Relaxed surfaces of NaSi8Y7 (Pmmn)

Miller indices refer to the conventional cell with roughly a = 4.3 Å, b = 3.8 Å, c = 42.2 Å. A slab's termination, or an adsorbate's site, needn't be the most stable one. Unless it was free, the lattice is the bulk crystal's, which may come from another functional.

A (001) slab (2 Na, 16 Si and 14 Y atoms), relaxed in r2SCAN:
32
Lattice="3.8335 0 0 0 4.3141 0 0 0 55.6175" pbc="T T F"
Na 2.875 3.236 7.718
Si 0.958 1.079 8.708
Si 2.875 1.079 10.175
Y 0.958 3.236 10.761
Y 2.875 1.079 13.144
Si 0.958 3.236 13.813
Si 2.875 3.236 15.414
Y 0.958 1.079 16.099
Y 2.875 3.236 18.413
Si 0.958 1.079 19.096
Si 2.875 1.079 20.693
Y 0.958 3.236 21.377
Y 2.875 1.079 23.689
Si 0.958 3.236 24.372
Si 2.875 3.236 25.969
Y 0.958 1.079 26.653
Y 2.875 3.236 28.965
Si 0.958 1.079 29.648
Si 2.875 1.079 31.245
Y 0.958 3.236 31.929
Y 2.875 1.079 34.241
Si 0.958 3.236 34.924
Si 2.875 3.236 36.521
Y 0.958 1.079 37.205
Y 2.875 3.236 39.519
Si 0.958 1.079 40.203
Si 2.875 1.079 41.805
Y 0.958 3.236 42.473
Y 2.875 1.079 44.857
Si 0.958 3.236 45.442
Si 2.875 3.236 46.91
Na 0.958 1.079 47.9

A (113) slab (8 Na, 64 Si and 56 Y atoms), relaxed in r2SCAN with the first 49 atoms held:
128
Lattice="5.7713 0 0 1.868 43.2715 0 0 0 26.9024" pbc="T T F"
Na 2.038 2.448 11.362
Si 7.13 31.883 11.481
Si 4.923 3.49 11.573
Y 4.245 32.551 11.616
Y 5.518 40.335 11.732
Si 2.972 26.428 11.837
Si 2.632 40.913 11.849
Y 5.857 27.097 11.972
Y 7.13 34.824 12.077
Si 4.584 20.972 12.193
Si 4.245 35.492 12.212
Y 1.698 21.64 12.328
Y 2.972 29.364 12.432
Si 6.196 15.514 12.548
Si 5.857 30.034 12.568
Y 3.311 16.185 12.684
Y 4.584 23.908 12.788
Si 2.038 10.056 12.904
Si 1.698 24.577 12.923
Y 4.923 10.725 13.039
Y 6.196 18.452 13.144
Si 3.65 4.636 13.267
Si 3.311 19.121 13.279
Y 0.764 5.213 13.384
Y 2.038 12.998 13.5
Si 7.13 42.059 13.543
Si 4.923 13.666 13.635
Na 4.245 43.101 13.755
Y 3.65 7.546 13.857
Si 2.972 36.774 13.934
Si 0.764 8.205 13.991
Y 5.857 37.434 14.068
Na 5.262 1.879 14.17
Si 4.584 31.314 14.289
Si 2.377 2.92 14.381
Y 1.698 31.982 14.424
Y 2.972 39.766 14.54
Si 6.196 25.859 14.645
Si 5.857 40.343 14.658
Y 3.311 26.527 14.781
Y 4.584 34.255 14.885
Si 2.038 20.402 15.001
Si 1.698 34.923 15.021
Y 4.923 21.071 15.137
Y 6.196 28.795 15.24
Si 3.65 14.945 15.357
Si 3.311 29.465 15.376
Y 0.764 15.616 15.493
Y 2.038 23.339 15.596
Si 2.933 5.955 7.693
Y 5.83 6.443 7.817
Na 1.778 0.889 7.929
Si 6.547 43.007 7.908
Y 3.04 8.727 8.304
Si 2.467 37.797 8.345
Na 4.524 3.002 8.39
Si 5.978 9.4 8.447
Y 5.325 38.49 8.497
Si 1.653 4.134 8.577
Si 4.057 32.366 8.681
Y 6.911 33.06 8.855
Y 2.334 40.811 8.903
Si 5.664 26.917 9.04
Si 5.227 41.472 9.021
Y 2.745 27.611 9.214
Y 3.932 35.321 9.327
Si 6.824 36.082 9.326
Si 1.503 21.467 9.394
Y 4.357 22.16 9.57
Y 5.542 29.878 9.67
Si 2.654 30.631 9.672
Si 3.107 16.028 9.753
Y 5.961 16.726 9.925
Si 4.574 10.603 10.017
Y 1.382 24.427 10.025
Si 4.266 25.178 10.027
Y 1.676 11.291 10.285
Si 0.416 5.169 10.425
Y 2.992 18.983 10.382
Si 5.877 19.729 10.382
Y 3.286 5.771 10.565
Y 4.573 13.56 10.736
Si 1.697 14.294 10.732
Si 3.849 42.617 10.652
Na 4.87 0.403 10.916
Y 0.418 8.099 11.075
Si 3.317 8.786 11.218
Si 5.543 37.32 11.154
Y 2.64 38.007 11.275
Si 5.234 9.489 15.681
Si 4.912 24.03 15.711
Y 2.366 10.194 15.822
Y 3.638 17.87 15.949
Si 1.057 4.021 16.073
Si 6.517 18.575 16.067
Y 3.949 4.653 16.195
Y 5.248 12.425 16.277
Si 2.348 13.133 16.415
Si 4.667 41.44 16.488
Y 1.048 7.013 16.646
Na 7.556 42.568 16.691
Si 6.201 36.124 16.825
Y 3.314 36.851 16.848
Si 3.947 7.704 16.906
Na 2.648 1.355 17.16
Si 5.519 2.48 17.191
Si 2.02 30.705 17.186
Y 4.905 31.453 17.188
Y 6.25 39.164 17.317
Si 3.389 39.651 17.421
Si 3.626 25.26 17.541
Y 6.511 26.011 17.541
Y 1.947 33.705 17.636
Si 4.808 34.398 17.828
Si 5.23 19.804 17.895
Y 2.343 20.556 17.896
Y 3.537 28.275 17.999
Si 1.055 14.342 18.24
Si 6.391 28.969 18.174
Y 3.945 15.103 18.256
Y 5.142 22.828 18.34
Si 2.533 8.933 18.47
Si 2.225 23.518 18.524
Y 5.448 9.666 18.566
Y 0.973 17.369 18.691
Si 3.828 18.061 18.877
Y 2.562 11.885 19.018
Si 5.415 12.58 19.202

A (113) slab (8 Na, 64 Si and 56 Y atoms), relaxed in r2SCAN with the first 49 atoms held:
128
Lattice="5.7713 0 0 1.868 43.2715 0 0 0 26.9811" pbc="T T F"
Y 4.923 31.412 11.34
Y 6.196 39.197 11.456
Si 3.65 25.289 11.56
Si 3.311 39.774 11.573
Y 6.536 25.958 11.696
Y 2.038 33.685 11.8
Si 5.262 19.833 11.916
Si 4.923 34.354 11.936
Y 2.377 20.502 12.052
Y 3.65 28.225 12.155
Si 1.104 14.376 12.272
Si 6.536 28.896 12.291
Y 3.989 15.046 12.408
Y 5.262 22.77 12.511
Si 2.716 8.918 12.627
Si 2.377 23.438 12.647
Y 5.602 9.586 12.763
Y 1.104 17.314 12.867
Si 4.328 3.498 12.991
Si 3.989 17.982 13.003
Y 1.443 4.075 13.108
Y 2.716 11.859 13.224
Si 2.038 40.921 13.267
Si 5.602 12.527 13.359
Na 4.923 41.962 13.478
Y 4.328 6.407 13.58
Si 1.443 7.067 13.714
Si 3.65 35.635 13.658
Y 6.536 36.295 13.791
Na 0.17 0.74 13.894
Si 5.262 30.175 14.013
Si 3.055 1.782 14.105
Y 2.377 30.843 14.148
Y 3.65 38.627 14.264
Si 1.104 24.72 14.369
Si 6.536 39.205 14.381
Y 3.989 25.389 14.504
Y 5.262 33.116 14.609
Si 2.716 19.264 14.725
Si 2.377 33.784 14.744
Y 5.602 19.932 14.86
Y 6.875 27.656 14.964
Si 4.328 13.806 15.08
Si 3.989 28.326 15.1
Y 1.443 14.477 15.216
Y 2.716 22.2 15.32
Si 5.941 8.349 15.436
Si 5.602 22.869 15.456
Y 3.055 9.017 15.571
Si 7.229 41.864 7.615
Na 4.342 43.044 7.681
Na 5.351 1.916 8.12
Si 3.149 36.659 8.069
Y 6.006 37.351 8.222
Si 4.739 31.225 8.409
Si 2.458 2.994 8.529
Y 1.823 31.917 8.594
Y 3.014 39.671 8.626
Si 5.909 40.337 8.741
Si 6.345 25.775 8.764
Y 3.426 26.469 8.937
Si 2.185 20.323 9.119
Y 4.613 34.181 9.051
Si 1.733 34.943 9.05
Y 5.037 21.016 9.294
Y 6.223 28.736 9.397
Si 3.336 29.488 9.397
Si 3.799 14.869 9.474
Y 0.88 15.565 9.649
Y 2.062 23.285 9.749
Si 5.404 9.422 9.822
Si 4.946 24.037 9.751
Y 2.486 10.128 10.006
Si 1.13 3.993 10.145
Y 3.673 17.831 10.105
Si 6.557 18.583 10.105
Y 4 4.647 10.282
Si 4.523 41.47 10.376
Y 5.287 12.386 10.461
Si 2.399 13.132 10.461
Na 7.399 42.535 10.629
Y 1.132 6.978 10.808
Si 4 7.709 10.82
Si 6.222 36.181 10.877
Y 3.319 36.868 10.999
Na 2.635 1.268 11.06
Si 5.517 2.35 11.244
Si 2.05 30.722 11.227
Y 4.318 16.731 15.672
Si 1.797 2.908 15.815
Si 1.427 17.437 15.791
Y 4.693 3.512 15.919
Y 5.933 11.277 16.027
Si 3.039 11.981 16.143
Si 5.354 40.296 16.213
Y 1.786 5.854 16.367
Na 2.487 41.399 16.438
Si 4.651 6.546 16.499
Si 6.88 34.984 16.548
Y 3.994 35.711 16.571
Na 3.492 0.155 16.893
Si 2.699 29.565 16.91
Y 5.584 30.314 16.911
Y 6.931 38.02 17.041
Si 0.571 1.255 17.13
Si 4.069 38.51 17.145
Si 4.307 24.118 17.266
Y 1.42 24.87 17.266
Y 2.626 32.565 17.359
Si 5.914 18.666 17.617
Y 3.026 19.418 17.619
Si 5.487 33.258 17.552
Y 4.216 27.134 17.721
Si 1.299 27.829 17.898
Si 1.756 13.214 17.968
Y 4.64 13.967 17.973
Y 5.825 21.686 18.078
Si 3.384 7.781 18.311
Y 0.499 8.531 18.322
Si 2.907 22.379 18.253
Y 1.661 16.235 18.419
Si 5.046 2.587 18.645
Si 4.513 16.926 18.601
Y 2.15 3.093 18.723
Y 3.28 10.792 18.773
Si 6.131 11.482 18.961
Y 4.931 5.386 19.158
Si 1.99 6.06 19.295

A (112) slab (8 Na, 64 Si and 56 Y atoms), relaxed in r2SCAN with the first 48 atoms held:
128
Lattice="5.7713 0 0 -0.6784 42.7944 0 0 0 26.4519" pbc="T T F"
Si 1.104 3.92 11.221
Si 3.65 25.187 11.203
Y 3.989 4.504 11.3
Y 0.764 25.864 11.295
Y 1.104 6.862 11.618
Y 3.65 28.156 11.604
Si 3.989 7.529 11.708
Si 0.764 28.834 11.696
Si 5.262 19.766 11.916
Si 2.038 40.897 11.88
Y 2.377 20.442 12.008
Na 4.923 41.95 12.023
Na 2.716 1.228 12.303
Y 5.262 22.736 12.318
Si 5.602 2.281 12.445
Si 2.377 23.412 12.409
Si 1.104 14.344 12.629
Si 3.65 35.649 12.617
Y 3.989 15.022 12.721
Y 0.764 36.316 12.707
Y 1.104 17.315 13.031
Y 3.65 38.674 13.026
Si 3.989 17.991 13.122
Si 0.764 39.258 13.105
Si 2.716 8.921 13.342
Si 5.262 30.224 13.33
Y 5.602 9.597 13.434
Y 2.377 30.899 13.421
Y 2.716 11.896 13.744
Y -0.509 33.197 13.731
Si -0.17 12.571 13.836
Si 2.377 33.873 13.823
Si 1.104 24.804 14.043
Si 4.328 3.537 14.061
Y 1.443 4.12 14.139
Y 3.989 25.48 14.134
Y 1.104 27.772 14.444
Y 4.328 6.478 14.458
Si 1.443 7.146 14.548
Si 3.989 28.45 14.536
Si -0.509 40.513 14.72
Si 2.716 19.382 14.756
Y -0.17 20.059 14.848
Na 2.377 41.566 14.862
Na 0.17 0.844 15.143
Y 2.716 22.352 15.157
Si -0.17 23.028 15.249
Si 3.055 1.897 15.285
Si 2.182 9.687 7.712
Si 4.765 30.944 7.705
Y 1.846 31.649 7.842
Y 5.041 10.391 7.863
Y 4.733 33.893 8.148
Y 2.162 12.628 8.157
Si 5.083 13.345 8.218
Si 1.877 34.631 8.196
Si 3.577 4.447 8.417
Si 0.576 25.5 8.379
Y 0.719 4.935 8.492
Y 3.431 26.204 8.513
Y 3.659 7.274 8.81
Si 0.777 8.009 8.797
Y 0.464 28.49 8.815
Si 3.354 29.249 8.778
Si 4.663 41.155 9.048
Na 1.763 42.28 9.01
Si 2.177 20.095 9.094
Y 5.03 20.799 9.221
Na 5.182 1.573 9.331
Si 2.3 2.717 9.46
Y 2.063 23.084 9.527
Si 4.947 23.827 9.477
Si 3.665 14.688 9.697
Si 0.465 35.96 9.675
Y 0.767 15.397 9.923
Y 3.365 36.665 9.89
Y 3.649 17.692 10.231
Si 0.771 18.427 10.187
Y 0.463 39.05 10.184
Si 3.356 39.688 10.264
Si 5.278 9.292 10.537
Si 2.064 30.573 10.521
Y 2.374 10 10.633
Y 4.936 31.289 10.613
Y 5.262 12.258 10.937
Y 2.047 33.545 10.92
Si 2.388 12.965 11.032
Si 4.95 34.256 11.015
Si 4.312 13.96 15.435
Si 1.097 35.25 15.422
Y 1.436 14.671 15.534
Y 3.997 35.946 15.519
Y 4.319 16.928 15.842
Si 1.418 17.641 15.931
Y 1.128 38.301 15.874
Si 3.998 38.912 15.975
Y 3.055 9.235 16.231
Y -0.159 30.519 16.215
Si 0.157 8.485 16.279
Si 2.717 29.786 16.268
Y 0.158 11.531 16.548
Y 2.739 32.812 16.516
Si -0.159 33.516 16.739
Si 3.031 12.241 16.779
Si 1.719 3.121 16.893
Y 1.419 25.13 16.925
Y 4.611 3.783 16.977
Si 4.306 24.387 16.976
Y 4.224 27.412 17.232
Y 1.639 6.126 17.262
Si 4.502 6.832 17.362
Si 1.307 28.12 17.359
Y 3.017 19.724 17.637
Si 0.127 18.967 17.677
Si 2.759 40.064 17.75
Y 0.05 22.012 17.941
Na -0.115 41.209 17.861
Si 0.411 1.674 18.127
Si 2.906 22.715 18.073
Na 3.307 0.533 18.156
Si 1.608 13.592 18.25
Si 4.206 34.819 18.227
Y 4.525 14.32 18.309
Y 1.372 35.499 18.325
Y 1.636 16.568 18.609
Si 4.488 17.274 18.748
Y 4.354 37.811 18.661
Si 1.48 38.305 18.752

A (111) slab (8 Na, 64 Si and 56 Y atoms), relaxed in r2SCAN with the first 48 atoms held:
128
Lattice="5.7713 0 0 2.5464 42.5056 0 0 0 26.6198" pbc="T T F"
Si 5.262 30.139 11.221
Y 2.377 30.819 11.266
Y 5.262 33.133 11.423
Si 2.377 33.813 11.469
Si 1.104 14.248 11.583
Y 3.989 14.931 11.629
Y 1.104 17.239 11.785
Si 3.989 17.92 11.831
Si 5.262 40.499 11.921
Na 8.148 41.559 11.992
Na 2.716 1.14 12.133
Si 5.602 2.2 12.205
Si 6.875 24.779 12.294
Y 3.989 25.46 12.34
Y 6.875 27.768 12.496
Si 3.989 28.45 12.542
Si 2.716 8.885 12.657
Y 5.602 9.566 12.703
Y 2.716 11.88 12.859
Si 5.602 12.559 12.905
Si 6.875 35.311 13.006
Y 3.989 35.983 13.051
Y 6.875 38.357 13.212
Si 3.989 38.945 13.252
Si 2.716 19.418 13.368
Y 5.602 20.098 13.414
Y 2.716 22.407 13.57
Si 5.602 23.088 13.616
Si 4.328 3.561 13.733
Y 1.443 4.148 13.773
Y 4.328 6.522 13.933
Si 1.443 7.194 13.978
Si 2.716 29.946 14.08
Y 5.602 30.626 14.126
Y 2.716 32.94 14.282
Si 5.602 33.62 14.328
Si 4.328 14.055 14.442
Y 1.443 14.738 14.488
Y 4.328 17.046 14.644
Si 1.443 17.727 14.69
Si 2.716 40.306 14.78
Na 5.602 41.366 14.851
Na 0.17 0.947 14.992
Si 3.055 2.007 15.064
Si 4.328 24.586 15.154
Y 7.214 25.266 15.2
Y 4.328 27.575 15.355
Si 7.214 28.257 15.402
Si 2.214 19.767 7.708
Y 5.066 20.479 7.798
Si 3.612 4.136 8.035
Y 2.175 22.744 7.951
Si 5.093 23.468 7.961
Y 0.736 4.638 8.092
Y 3.719 6.965 8.273
Si 0.886 7.65 8.325
Si 2.197 30.308 8.393
Y 5.05 31.03 8.483
Y 2.168 33.288 8.639
Si 5.083 34.03 8.636
Si 3.79 14.393 8.744
Y 6.647 15.108 8.826
Si 6.575 18.149 8.889
Y 3.684 17.402 8.979
Na 5 41.693 8.959
Na 5.2 1.305 9.117
Si 7.893 40.579 9.077
Si 2.329 2.451 9.153
Si 3.674 24.915 9.34
Y 6.545 25.641 9.52
Si 6.552 28.695 9.587
Si 5.253 9.049 9.723
Y 3.657 27.952 9.672
Y 2.355 9.765 9.898
Si 2.379 12.8 9.942
Y 5.254 12.074 10.045
Si 3.676 35.443 10.041
Y 6.579 36.159 10.212
Y 3.686 38.55 10.349
Si 6.581 39.194 10.386
Si 5.286 19.586 10.544
Y 2.385 20.301 10.586
Y 5.269 22.574 10.742
Si 1.092 3.718 10.847
Si 2.393 23.289 10.793
Y 3.963 4.332 10.907
Y 1.096 6.706 11.102
Si 3.995 7.405 11.153
Si 5.914 8.689 15.484
Y 3.046 9.405 15.531
Y 5.929 11.675 15.686
Si 3.029 12.393 15.73
Si 4.322 35.1 15.831
Y 7.221 35.799 15.88
Y 4.354 38.173 16.078
Si 7.225 38.788 16.137
Y 3.055 19.909 16.235
Si 5.933 19.178 16.328
Y 5.94 22.219 16.398
Si 1.734 3.317 16.598
Y 4.628 3.961 16.634
Si 3.043 22.939 16.582
Y 1.729 6.36 16.766
Si 4.628 7.078 16.934
Y 3.06 30.432 16.944
Si 5.932 29.694 17.04
Y 5.96 32.736 17.085
Y 4.63 14.578 17.295
Si 3.063 33.455 17.26
Si 1.74 13.829 17.381
Y 1.669 16.872 17.445
Si 4.524 17.584 17.528
Si 5.986 40.052 17.833
Si 0.423 1.931 17.905
Na 3.114 41.2 17.867
Na 3.316 0.814 18.023
Si 1.628 24.376 17.978
Y 4.546 25.101 17.987
Y 1.66 27.362 18.141
Si 4.514 28.085 18.229
Si 3.216 8.5 18.322
Y 6.132 9.24 18.32
Y 3.247 11.498 18.476
Si 6.1 12.21 18.566
Si 7.429 34.853 18.657
Y 4.597 35.539 18.711
Y 7.579 37.865 18.891
Si 4.703 38.366 18.95

A (111) slab (8 Na, 64 Si and 56 Y atoms), relaxed in r2SCAN with the first 48 atoms held:
128
Lattice="5.7713 0 0 2.5464 42.5056 0 0 0 26.6468" pbc="T T F"
Si 2.716 8.885 11.245
Y 5.602 9.566 11.291
Y 2.716 11.88 11.447
Si 5.602 12.559 11.493
Si 6.875 35.311 11.595
Y 3.989 35.983 11.64
Y 6.875 38.357 11.8
Si 3.989 38.945 11.84
Si 2.716 19.418 11.957
Y 5.602 20.098 12.003
Y 2.716 22.407 12.159
Si 5.602 23.088 12.205
Si 4.328 3.561 12.321
Y 1.443 4.148 12.361
Y 4.328 6.522 12.522
Si 1.443 7.194 12.567
Si 2.716 29.946 12.668
Y 5.602 30.626 12.714
Y 2.716 32.94 12.871
Si 5.602 33.62 12.916
Si 4.328 14.055 13.031
Y 1.443 14.738 13.077
Y 4.328 17.046 13.233
Si 1.443 17.727 13.279
Si 2.716 40.306 13.368
Na 5.602 41.366 13.44
Na 0.17 0.947 13.581
Si 3.055 2.007 13.652
Si 4.328 24.586 13.742
Y 7.214 25.266 13.788
Y 4.328 27.575 13.944
Si 7.214 28.257 13.99
Si 5.941 8.692 14.104
Y 3.055 9.372 14.15
Y 5.941 11.687 14.307
Si 3.055 12.366 14.352
Si 4.328 35.118 14.454
Y 7.214 35.79 14.499
Y 4.328 38.164 14.66
Si 7.214 38.752 14.699
Si 5.941 19.224 14.816
Y 3.055 19.905 14.862
Y 5.941 22.214 15.018
Si 3.055 22.895 15.064
Si 1.782 3.367 15.18
Y 4.668 3.955 15.22
Y 1.782 6.329 15.381
Si 4.668 7.001 15.426
Si 7.895 40.517 7.639
Na 5.01 41.689 7.55
Na 5.348 1.358 7.701
Si 2.456 2.485 7.962
Si 3.83 24.93 8.081
Y 6.682 25.643 8.171
Y 3.792 27.905 8.322
Si 6.709 28.633 8.332
Si 5.423 9.047 8.41
Y 2.505 9.782 8.51
Y 5.388 12.039 8.659
Si 2.534 12.766 8.666
Si 3.812 35.423 8.764
Y 6.672 36.131 8.815
Y 3.685 38.48 8.931
Si 6.581 39.15 8.962
Si 5.407 19.559 9.119
Y 2.492 20.27 9.199
Si 2.419 23.314 9.263
Si 1.13 3.684 9.435
Y 5.3 22.567 9.352
Y 4.002 4.348 9.486
Si 4.011 7.462 9.614
Y 1.14 6.726 9.689
Si 5.286 30.078 9.71
Y 2.388 30.801 9.893
Si 2.388 33.854 9.961
Si 1.117 14.203 10.067
Y 5.26 33.111 10.058
Y 3.991 14.927 10.248
Si 3.998 17.965 10.32
Y 1.104 17.235 10.413
Si 5.199 40.479 10.439
Na 8.075 41.565 10.543
Na 2.634 1.102 10.701
Si 5.517 2.197 10.739
Si 6.9 24.752 10.917
Y 3.998 25.467 10.959
Y 6.882 27.738 11.114
Si 4.005 28.454 11.166
Si 5.93 29.739 15.492
Y 3.056 30.451 15.54
Y 5.944 32.724 15.692
Si 3.041 33.436 15.74
Si 1.769 13.86 15.852
Y 4.664 14.576 15.904
Y 1.775 16.846 16.062
Si 4.644 17.561 16.103
Si 6.029 40.067 16.379
Na 3.162 41.19 16.449
Na 3.49 0.748 16.615
Y 4.666 25.077 16.606
Si 0.569 1.874 16.693
Si 1.773 24.347 16.701
Y 1.779 27.387 16.761
Si 4.652 28.109 16.939
Si 3.401 8.469 17.041
Y 6.296 9.205 16.961
Y 3.393 11.513 17.121
Si 6.264 12.236 17.308
Y 4.661 35.565 17.327
Si 7.543 34.833 17.391
Y 7.602 37.916 17.49
Si 4.744 38.414 17.532
Y 6.244 19.745 17.668
Si 3.354 18.999 17.758
Y 3.28 22.042 17.82
Si 6.136 22.754 17.902
Si 5.042 3.37 18.04
Y 2.147 3.881 18.055
Y 4.934 6.206 18.209
Si 1.996 6.903 18.252
Si 3.235 29.548 18.325
Y 6.155 30.267 18.338
Y 3.278 32.519 18.482
Si 6.137 33.232 18.585
Si 4.84 13.68 18.687
Y 1.986 14.407 18.697
Y 4.864 16.669 18.848
Si 1.944 17.383 18.94

A (112) slab (8 Na, 64 Si and 56 Y atoms), relaxed in r2SCAN with the first 48 atoms held:
128
Lattice="5.7713 0 0 -0.6784 42.7944 0 0 0 26.4874" pbc="T T F"
Si 1.104 14.344 11.239
Si 3.65 35.649 11.226
Y 3.989 15.022 11.331
Y 0.764 36.316 11.317
Y 1.104 17.315 11.64
Y 3.65 38.674 11.635
Si 3.989 17.991 11.732
Si 0.764 39.258 11.714
Si 5.262 30.224 11.939
Si 2.716 8.921 11.952
Y 5.602 9.597 12.043
Y 2.377 30.899 12.03
Y -0.509 33.197 12.341
Y 2.716 11.896 12.354
Si -0.17 12.571 12.445
Si 2.377 33.873 12.432
Si 4.328 3.537 12.67
Y 1.443 4.12 12.749
Si 1.104 24.804 12.652
Y 3.989 25.48 12.744
Y 4.328 6.478 13.068
Y 1.104 27.772 13.054
Si 3.989 28.45 13.145
Si 1.443 7.146 13.158
Si -0.509 40.513 13.33
Si 2.716 19.382 13.366
Y -0.17 20.059 13.457
Na 2.377 41.566 13.472
Na 0.17 0.844 13.752
Y 2.716 22.352 13.767
Si 3.055 1.897 13.894
Si -0.17 23.028 13.858
Si 4.328 13.96 14.079
Si 1.104 35.265 14.066
Y 1.443 14.638 14.17
Y 3.989 35.932 14.156
Y 4.328 16.931 14.48
Y 1.104 38.29 14.475
Si 1.443 17.607 14.572
Si 3.989 38.874 14.554
Si 0.17 8.538 14.792
Si 2.716 29.84 14.779
Y 3.055 9.213 14.883
Y -0.17 30.515 14.87
Y 0.17 11.512 15.194
Y 2.716 32.814 15.181
Si 3.055 12.187 15.285
Si -0.17 33.489 15.272
Si 4.678 41.09 7.627
Na 1.792 42.269 7.616
Si 2.217 20.098 7.741
Na 5.351 1.637 7.916
Y 5.068 20.803 7.877
Y 2.176 23.054 8.181
Si 5.093 23.776 8.238
Si 2.458 2.743 8.25
Si 3.803 14.655 8.415
Si 0.593 35.924 8.405
Y 0.887 15.36 8.546
Y 3.451 36.629 8.509
Si 0.806 18.405 8.811
Y 0.463 38.968 8.779
Y 3.687 17.648 8.852
Si 3.359 39.639 8.852
Si 5.403 9.241 9.12
Si 2.183 30.54 9.114
Y 5.037 31.249 9.24
Y 2.485 9.957 9.257
Si 2.401 12.983 9.512
Si 4.949 34.282 9.507
Y 5.289 12.24 9.563
Y 2.058 33.526 9.559
Si 3.672 25.129 9.712
Si 1.131 3.845 9.798
Y 4.001 4.505 9.892
Y 0.772 25.841 9.938
Si 4 7.595 10.227
Si 0.772 28.877 10.21
Y 1.132 6.867 10.264
Y 3.652 28.142 10.255
Si 1.975 40.874 10.409
Si 5.287 19.733 10.557
Y 2.385 20.445 10.647
Na 4.851 41.952 10.591
Na 2.634 1.185 10.89
Si 5.517 2.277 11.002
Y 5.27 22.702 10.954
Si 2.393 23.415 11.054
Si 1.798 3.133 15.527
Si 4.313 24.415 15.456
Y 4.693 3.742 15.591
Y 1.437 25.126 15.556
Y 1.787 6.109 15.883
Y 4.322 27.38 15.863
Si 4.652 6.809 15.971
Si 1.421 28.091 15.952
Si 0.163 18.952 16.3
Y 3.055 19.687 16.257
Si 2.807 40.082 16.311
Na -0.06 41.197 16.464
Y 0.162 21.988 16.571
Na 3.492 0.457 16.781
Si 3.034 22.697 16.799
Si 0.571 1.569 16.946
Si 1.765 13.552 17.005
Y 4.648 14.297 16.958
Si 4.33 34.804 16.995
Y 1.444 35.531 16.968
Y 1.676 16.579 17.268
Y 4.383 37.865 17.285
Si 4.528 17.285 17.394
Si 1.522 38.362 17.357
Si 3.386 8.158 17.699
Y 0.503 8.907 17.659
Si 0.133 29.413 17.698
Y 3.024 30.167 17.661
Y 3.288 11.188 17.979
Y 0.072 32.441 17.958
Si 0.368 11.891 18.114
Si 2.935 33.144 18.107
Si 1.613 24.046 18.273
Y 4.531 24.77 18.33
Si 5.047 2.997 18.371
Y 2.151 3.508 18.417
Y 1.639 27.017 18.633
Y 4.932 5.824 18.702
Si 1.991 6.506 18.793
Si 4.492 27.723 18.771

A (111) slab (8 Na, 64 Si and 56 Y atoms), relaxed in r2SCAN:
128
Lattice="5.7713 0 0 2.5464 42.5056 0 0 0 26.5954" pbc="T T F"
Na 2.016 2.289 7.113
Si 4.803 3.369 7.396
Si 6.383 25.148 7.922
Y 3.461 25.856 8.015
Si 2.217 9.314 8.165
Y 6.337 28.105 8.168
Si 3.485 28.83 8.18
Y 5.069 10.031 8.26
Y 2.18 12.273 8.404
Si 5.101 12.992 8.415
Si 6.333 35.601 8.642
Y 3.392 36.293 8.679
Y 6.179 38.61 8.813
Si 3.29 39.131 8.812
Si 2.194 19.805 8.87
Y 5.048 20.517 8.965
Si 4.971 23.54 9.094
Si 3.607 4.007 9.233
Y 2.082 22.799 9.173
Y 0.72 4.669 9.292
Y 3.709 6.972 9.367
Si 0.804 7.739 9.362
Si 2.055 30.261 9.552
Y 4.929 30.981 9.741
Si 3.674 14.423 9.795
Si 4.919 34.034 9.83
Y 2.028 33.294 9.904
Y 6.548 15.147 9.973
Si 6.551 18.205 10.043
Na 5.133 1.336 10.142
Y 3.66 17.471 10.129
Si 7.76 40.629 10.151
Na 4.839 41.718 10.302
Si 2.237 2.413 10.41
Si 3.683 24.966 10.772
Y 6.552 25.667 10.814
Si 5.292 9.11 11.011
Y 3.658 27.922 10.97
Si 6.556 28.628 11.023
Y 2.392 9.813 11.059
Y 5.272 12.081 11.207
Si 2.399 12.787 11.257
Si 3.664 35.47 11.48
Y 6.538 36.163 11.526
Y 3.636 38.545 11.639
Si 5.278 19.634 11.723
Si 6.534 39.146 11.665
Y 2.389 20.333 11.762
Si 1.042 3.743 12.045
Y 5.277 22.617 11.96
Si 2.39 23.291 12.033
Y 3.934 4.335 12.082
Y 1.109 6.75 12.211
Si 3.999 7.397 12.269
Si 5.261 30.116 12.501
Y 2.381 30.798 12.523
Si 1.104 14.275 12.734
Y 5.264 33.103 12.679
Y 3.998 14.955 12.755
Si 2.37 33.791 12.752
Y 1.105 17.264 12.911
Si 3.989 17.935 12.982
Si 5.294 40.499 13.213
Na 8.157 41.568 13.213
Na 2.707 1.131 13.382
Si 5.57 2.2 13.382
Si 6.875 24.764 13.613
Y 3.988 25.435 13.685
Si 2.723 8.907 13.844
Y 6.866 27.744 13.841
Y 5.6 9.596 13.917
Si 3.989 28.423 13.861
Y 2.712 11.901 14.073
Si 5.603 12.583 14.094
Si 6.866 35.302 14.326
Y 3.984 35.949 14.384
Y 6.93 38.364 14.513
Si 2.703 19.408 14.562
Y 5.587 20.082 14.635
Si 4.051 38.955 14.55
Y 2.704 22.366 14.834
Si 4.33 3.552 14.931
Si 5.587 23.065 14.872
Y 1.457 4.153 14.956
Y 4.326 6.536 15.069
Si 1.429 7.229 15.115
Si 2.694 29.912 15.338
Y 5.592 30.618 15.388
Y 2.701 32.885 15.536
Si 4.309 14.071 15.572
Y 1.434 14.776 15.625
Si 5.572 33.588 15.584
Y 4.312 17.032 15.781
Si 1.41 17.733 15.823
Si 2.856 40.286 16.185
Na 0.254 0.981 16.294
Si 3.105 2.069 16.444
Y 7.204 25.228 16.466
Na 5.731 41.363 16.453
Si 4.313 24.494 16.553
Y 4.316 27.552 16.622
Y 3.065 9.404 16.691
Si 5.945 8.665 16.766
Si 7.19 28.276 16.8
Y 5.935 11.718 16.855
Si 3.038 12.438 17.043
Si 4.288 34.96 17.234
Y 7.155 35.727 17.228
Y 4.373 38.03 17.304
Y 3.011 19.9 17.422
Si 7.257 38.692 17.363
Si 5.893 19.159 17.501
Y 5.816 22.182 17.631
Si 2.899 22.894 17.726
Si 1.803 3.568 17.784
Y 4.685 4.089 17.782
Y 1.701 6.406 17.916
Si 4.531 7.098 17.954
Si 5.764 29.707 18.181
Y 2.913 30.426 18.191
Y 5.795 32.668 18.335
Si 1.608 13.869 18.416
Y 4.527 14.594 18.428
Si 2.876 33.385 18.431
Y 1.632 16.843 18.581
Si 4.482 17.551 18.674
Si 6.061 39.33 19.199
Na 3.077 40.409 19.482
